Relaxed structures from a DFT study of MgCp2 adsorbed on Si(110), with one H on each top Si atom

They can include metastable forms and reference structures, such as a clean host or a free molecule. Learned potentials proposed many of the starting structures, and made any amorphous part.

A slab (C10H34MgSi60), relaxed in r2SCAN+rVV10 with the first 24 atoms held:
105
Lattice="11.531 0 0 0 10.8715 0 0 0 31" pbc="T T F"
H 0 0.874 5
H 3.844 0.874 5
H 7.687 0.874 5
H 1.922 3.203 5
H 5.766 3.203 5
H 9.609 3.203 5
H 0 6.309 5
H 3.844 6.309 5
H 7.687 6.309 5
H 1.922 8.639 5
H 5.766 8.639 5
H 9.609 8.639 5
Si 0 0 6.214
Si 3.844 0 6.214
Si 7.687 0 6.214
Si 1.922 4.077 6.214
Si 5.766 4.077 6.214
Si 9.609 4.077 6.214
Si 0 5.436 6.214
Si 3.844 5.436 6.214
Si 7.687 5.436 6.214
Si 1.922 9.513 6.214
Si 5.766 9.513 6.214
Si 9.609 9.513 6.214
Si 0 1.358 8.129
Si 3.844 1.358 8.129
Si 7.687 1.358 8.129
Si 1.922 2.717 8.129
Si 5.766 2.718 8.129
Si 9.609 2.716 8.124
Si 0.001 6.797 8.127
Si 3.844 6.795 8.129
Si 7.686 6.796 8.128
Si 1.923 8.154 8.129
Si 5.765 8.155 8.129
Si 9.609 8.154 8.129
Si 0 0 10.049
Si 3.844 -0.001 10.049
Si 7.688 0 10.049
Si 1.922 4.078 10.048
Si 5.766 4.077 10.048
Si 9.609 4.079 10.035
Si 0 5.436 10.043
Si 3.844 5.436 10.049
Si 7.687 5.436 10.045
Si 1.922 9.512 10.049
Si 5.766 9.512 10.05
Si 9.609 9.511 10.05
Si 3.843 1.361 11.967
Si 7.692 1.365 11.964
Si 11.526 1.365 11.964
Si 1.92 2.719 11.968
Si 5.767 2.718 11.968
Si 9.609 2.732 11.955
Si -0.001 6.787 11.968
Si 3.844 6.794 11.97
Si 7.688 6.787 11.97
Si 9.609 8.149 11.969
Si 1.919 8.15 11.968
Si 5.768 8.15 11.969
Si 1.919 4.084 13.881
Si 5.768 4.083 13.881
Si 9.609 4.069 13.886
Si 3.844 5.424 13.879
Si 7.694 5.42 13.883
Si 11.524 5.42 13.881
Si 1.918 9.524 13.875
Si 5.769 9.524 13.875
Si 9.609 9.523 13.877
Si 3.843 10.863 13.876
Si 7.69 10.87 13.876
Si 11.529 10.869 13.876
H 9.607 3.124 15.037
H 3.843 0.862 15.092
H 7.69 0.87 15.091
H 11.529 0.87 15.091
H 1.923 3.207 15.094
H 5.763 3.207 15.094
H 0.006 6.318 15.077
H 3.844 6.298 15.094
H 7.682 6.311 15.084
H 1.917 8.655 15.093
H 5.77 8.655 15.093
H 9.609 8.653 15.095
H 9.639 6.022 17.103
H 0.304 4.479 17.27
C 9.654 4.954 17.265
C 8.518 4.118 17.415
C 10.812 4.14 17.356
H 7.486 4.436 17.381
H 11.038 1.94 17.65
C 8.974 2.787 17.597
C 10.392 2.801 17.56
H 8.351 1.913 17.719
Mg 9.721 4.044 19.409
H 10.812 6.355 21.044
C 10.323 5.403 21.19
H 8.159 5.946 21.183
C 8.923 5.187 21.263
H 0.505 3.984 21.37
C 10.969 4.152 21.361
C 9.968 3.163 21.54
C 8.704 3.803 21.479
H 7.743 3.322 21.594
H 10.139 2.11 21.709

A slab (C10H34MgSi60), relaxed in r2SCAN+rVV10 with the first 24 atoms held:
105
Lattice="11.531 0 0 0 10.8715 0 0 0 31" pbc="T T F"
H 0 0.874 5
H 3.844 0.874 5
H 7.687 0.874 5
H 1.922 3.203 5
H 5.766 3.203 5
H 9.609 3.203 5
H 0 6.309 5
H 3.844 6.309 5
H 7.687 6.309 5
H 1.922 8.639 5
H 5.766 8.639 5
H 9.609 8.639 5
Si 0 0 6.214
Si 3.844 0 6.214
Si 7.687 0 6.214
Si 1.922 4.077 6.214
Si 5.766 4.077 6.214
Si 9.609 4.077 6.214
Si 0 5.436 6.214
Si 3.844 5.436 6.214
Si 7.687 5.436 6.214
Si 1.922 9.513 6.214
Si 5.766 9.513 6.214
Si 9.609 9.513 6.214
Si 0.001 1.359 8.129
Si 3.844 1.36 8.127
Si 7.687 1.359 8.129
Si 1.922 2.718 8.129
Si 5.766 2.718 8.128
Si 9.609 2.717 8.128
Si 0 6.796 8.126
Si 3.844 6.795 8.13
Si 7.687 6.795 8.129
Si 1.922 8.154 8.129
Si 5.765 8.154 8.129
Si 9.609 8.154 8.129
Si 0.001 0 10.049
Si 3.843 0.001 10.045
Si 7.686 -0.001 10.048
Si 1.922 4.077 10.047
Si 5.766 4.077 10.047
Si 9.61 4.076 10.047
Si 0 5.435 10.041
Si 3.843 5.436 10.05
Si 7.688 5.435 10.047
Si 1.923 9.512 10.05
Si 5.764 9.512 10.049
Si 9.609 9.514 10.048
Si 0.002 1.359 11.97
Si 3.842 1.359 11.964
Si 7.688 1.357 11.969
Si 1.922 2.722 11.97
Si 5.766 2.716 11.965
Si 9.609 2.716 11.966
Si 0 6.796 11.956
Si 3.843 6.792 11.973
Si 7.689 6.796 11.966
Si 1.922 8.155 11.972
Si 5.766 8.152 11.969
Si 9.61 8.156 11.967
Si 1.915 4.089 13.884
Si 5.77 4.083 13.875
Si 9.609 4.088 13.873
Si 3.845 5.422 13.886
Si 7.688 5.431 13.877
Si 11.526 5.438 13.868
Si 1.924 9.521 13.886
Si 5.767 9.518 13.879
Si 9.611 9.519 13.882
Si 0 10.863 13.881
Si 3.848 10.862 13.872
Si 7.688 10.862 13.881
H 3.858 0.87 15.077
H 7.687 0.865 15.094
H 11.525 0.872 15.091
H 1.903 3.208 15.094
H 5.788 3.204 15.084
H 9.612 3.214 15.088
H 3.855 6.3 15.098
H 7.687 6.301 15.092
H 11.511 6.332 15.063
H 1.924 8.648 15.1
H 5.764 8.645 15.092
H 9.612 8.644 15.094
H 4.138 2.657 16.678
H 1.838 5.936 16.711
H 1.939 1.111 16.804
H 11.166 4.388 16.873
C 2.493 1.498 17.647
C 3.653 2.313 17.581
C 1.375 5.575 17.619
C 0.214 4.764 17.704
Mg 1.982 3.554 18.597
C 4.072 2.589 18.907
C 1.815 5.85 18.939
C 2.195 1.272 19.015
C 11.467 4.539 19.076
H 4.933 3.177 19.191
H 2.668 6.454 19.209
H 1.377 0.678 19.396
H 10.64 3.967 19.47
C 3.171 1.946 19.793
C 0.926 5.21 19.839
H 3.225 1.957 20.872
H 0.983 5.242 20.918

A slab (C10H34MgSi60), relaxed in r2SCAN+rVV10 with the first 24 atoms held:
105
Lattice="11.531 0 0 0 10.8715 0 0 0 31" pbc="T T F"
H 0 0.874 5
H 3.844 0.874 5
H 7.687 0.874 5
H 1.922 3.203 5
H 5.766 3.203 5
H 9.609 3.203 5
H 0 6.309 5
H 3.844 6.309 5
H 7.687 6.309 5
H 1.922 8.639 5
H 5.766 8.639 5
H 9.609 8.639 5
Si 0 0 6.214
Si 3.844 0 6.214
Si 7.687 0 6.214
Si 1.922 4.077 6.214
Si 5.766 4.077 6.214
Si 9.609 4.077 6.214
Si 0 5.436 6.214
Si 3.844 5.436 6.214
Si 7.687 5.436 6.214
Si 1.922 9.513 6.214
Si 5.766 9.513 6.214
Si 9.609 9.513 6.214
Si 0 1.359 8.129
Si 3.844 1.359 8.129
Si 7.688 1.36 8.127
Si 1.922 2.717 8.128
Si 5.766 2.718 8.128
Si 9.61 2.718 8.129
Si 0 6.795 8.129
Si 3.844 6.796 8.127
Si 7.688 6.795 8.13
Si 1.922 8.154 8.129
Si 5.766 8.154 8.13
Si 9.61 8.154 8.129
Si 0 0 10.049
Si 3.845 -0.001 10.049
Si 7.688 -0.001 10.043
Si 1.923 4.076 10.046
Si 5.766 4.077 10.046
Si 9.61 4.078 10.049
Si 0.002 5.436 10.048
Si 3.845 5.436 10.043
Si 7.688 5.436 10.05
Si 1.922 9.512 10.049
Si 9.61 9.511 10.049
Si 5.766 9.512 10.051
Si 0.002 1.358 11.97
Si 3.845 1.359 11.969
Si 7.688 1.358 11.96
Si 1.923 2.718 11.966
Si 5.766 2.72 11.967
Si 9.61 2.716 11.967
Si 0.002 6.793 11.968
Si 3.845 6.793 11.962
Si 7.688 6.794 11.972
Si 1.924 8.154 11.97
Si 5.766 8.155 11.974
Si 9.611 8.151 11.969
Si 1.922 4.087 13.876
Si 5.763 4.083 13.882
Si 9.611 4.082 13.879
Si -0.001 5.428 13.88
Si 3.843 5.432 13.875
Si 7.688 5.423 13.883
Si 1.924 9.52 13.883
Si 5.769 9.524 13.888
Si 9.612 9.518 13.878
Si 0.001 10.861 13.881
Si 3.844 10.865 13.881
Si 7.694 10.863 13.868
H 3.838 0.874 15.091
H 7.711 0.877 15.068
H 11.53 0.864 15.095
H 1.92 3.205 15.084
H 5.76 3.201 15.091
H 9.616 3.206 15.091
H -0.001 6.3 15.095
H 3.839 6.322 15.074
H 7.692 6.298 15.096
H 1.927 8.646 15.095
H 9.606 8.646 15.092
H 5.77 8.653 15.104
H 5.798 0.89 16.687
H 3.538 4.185 16.775
H 5.811 5.638 16.786
H 8.061 2.327 16.924
C 6.262 1.198 17.613
C 4.077 4.524 17.65
C 7.455 1.956 17.738
C 5.275 5.284 17.655
Mg 5.728 3.22 18.626
C 5.788 0.908 18.918
C 3.702 4.289 18.997
C 5.64 5.517 19.005
C 7.718 2.133 19.12
H 4.904 0.335 19.158
H 2.827 3.747 19.327
H 6.5 6.078 19.341
H 8.562 2.659 19.543
C 6.688 1.485 19.849
C 4.668 4.903 19.834
H 6.609 1.429 20.925
H 4.659 4.913 20.915

A slab (C10H34MgSi60), relaxed in r2SCAN+rVV10 with the first 24 atoms held:
105
Lattice="11.531 0 0 0 10.8715 0 0 0 31" pbc="T T F"
H 0 0.874 5
H 3.844 0.874 5
H 7.687 0.874 5
H 1.922 3.203 5
H 5.766 3.203 5
H 9.609 3.203 5
H 0 6.309 5
H 3.844 6.309 5
H 7.687 6.309 5
H 1.922 8.639 5
H 5.766 8.639 5
H 9.609 8.639 5
Si 0 0 6.214
Si 3.844 0 6.214
Si 7.687 0 6.214
Si 1.922 4.077 6.214
Si 5.766 4.077 6.214
Si 9.609 4.077 6.214
Si 0 5.436 6.214
Si 3.844 5.436 6.214
Si 7.687 5.436 6.214
Si 1.922 9.513 6.214
Si 5.766 9.513 6.214
Si 9.609 9.513 6.214
Si 0 1.359 8.129
Si 3.844 1.358 8.129
Si 7.688 1.359 8.13
Si 1.922 2.717 8.126
Si 5.766 2.717 8.129
Si 9.61 2.718 8.129
Si 0 6.795 8.129
Si 3.844 6.796 8.129
Si 7.688 6.796 8.126
Si 1.922 8.154 8.13
Si 5.766 8.155 8.129
Si 9.609 8.154 8.129
Si -0.001 0.001 10.049
Si 1.923 4.078 10.041
Si 5.766 4.076 10.048
Si 9.609 4.077 10.049
Si 0 5.435 10.048
Si 3.845 5.437 10.048
Si 7.687 5.435 10.042
Si 5.766 9.514 10.048
Si 9.611 9.511 10.049
Si 3.844 10.87 10.048
Si 7.689 0 10.051
Si 1.921 9.512 10.05
Si 3.844 1.356 11.967
Si 7.689 1.36 11.971
Si 11.53 1.363 11.968
Si 1.924 2.717 11.955
Si 5.765 2.717 11.969
Si 9.608 2.725 11.974
Si 0.002 6.788 11.973
Si 3.845 6.796 11.969
Si 7.686 6.795 11.957
Si 9.611 8.15 11.969
Si 1.921 8.152 11.971
Si 5.766 8.156 11.968
Si 1.932 4.074 13.867
Si 5.766 4.085 13.879
Si 9.603 4.094 13.889
Si 0.009 5.418 13.888
Si 3.845 5.427 13.878
Si 7.679 5.437 13.869
Si 1.922 9.521 13.882
Si 5.766 9.52 13.882
Si 9.61 9.521 13.877
Si 0.001 10.864 13.877
Si 3.844 10.864 13.882
Si 7.687 10.863 13.882
H 3.843 0.868 15.094
H 7.692 0.864 15.096
H 11.527 0.863 15.093
H 1.957 3.179 15.061
H 5.773 3.215 15.095
H 9.588 3.212 15.097
H 0.026 6.301 15.095
H 3.836 6.296 15.095
H 7.654 6.329 15.066
H 1.917 8.648 15.096
H 5.767 8.645 15.094
H 9.614 8.65 15.093
H 0.161 2.797 16.592
H 9.491 6.73 16.569
H 1.662 4.993 17.021
H 7.997 4.547 17.076
C 9.25 6.336 17.545
C 0.422 3.213 17.554
C 1.212 4.37 17.78
C 8.463 5.186 17.812
Mg 10.611 4.786 18.608
C 0.046 2.686 18.816
C 9.65 6.891 18.787
H 10.25 7.78 18.92
H 10.982 1.8 18.981
C 1.324 4.556 19.181
C 8.379 5.031 19.219
H 7.838 4.254 19.74
H 1.874 5.345 19.673
C 0.605 3.516 19.821
C 9.111 6.085 19.821
H 0.51 3.373 20.888
H 9.228 6.252 20.882
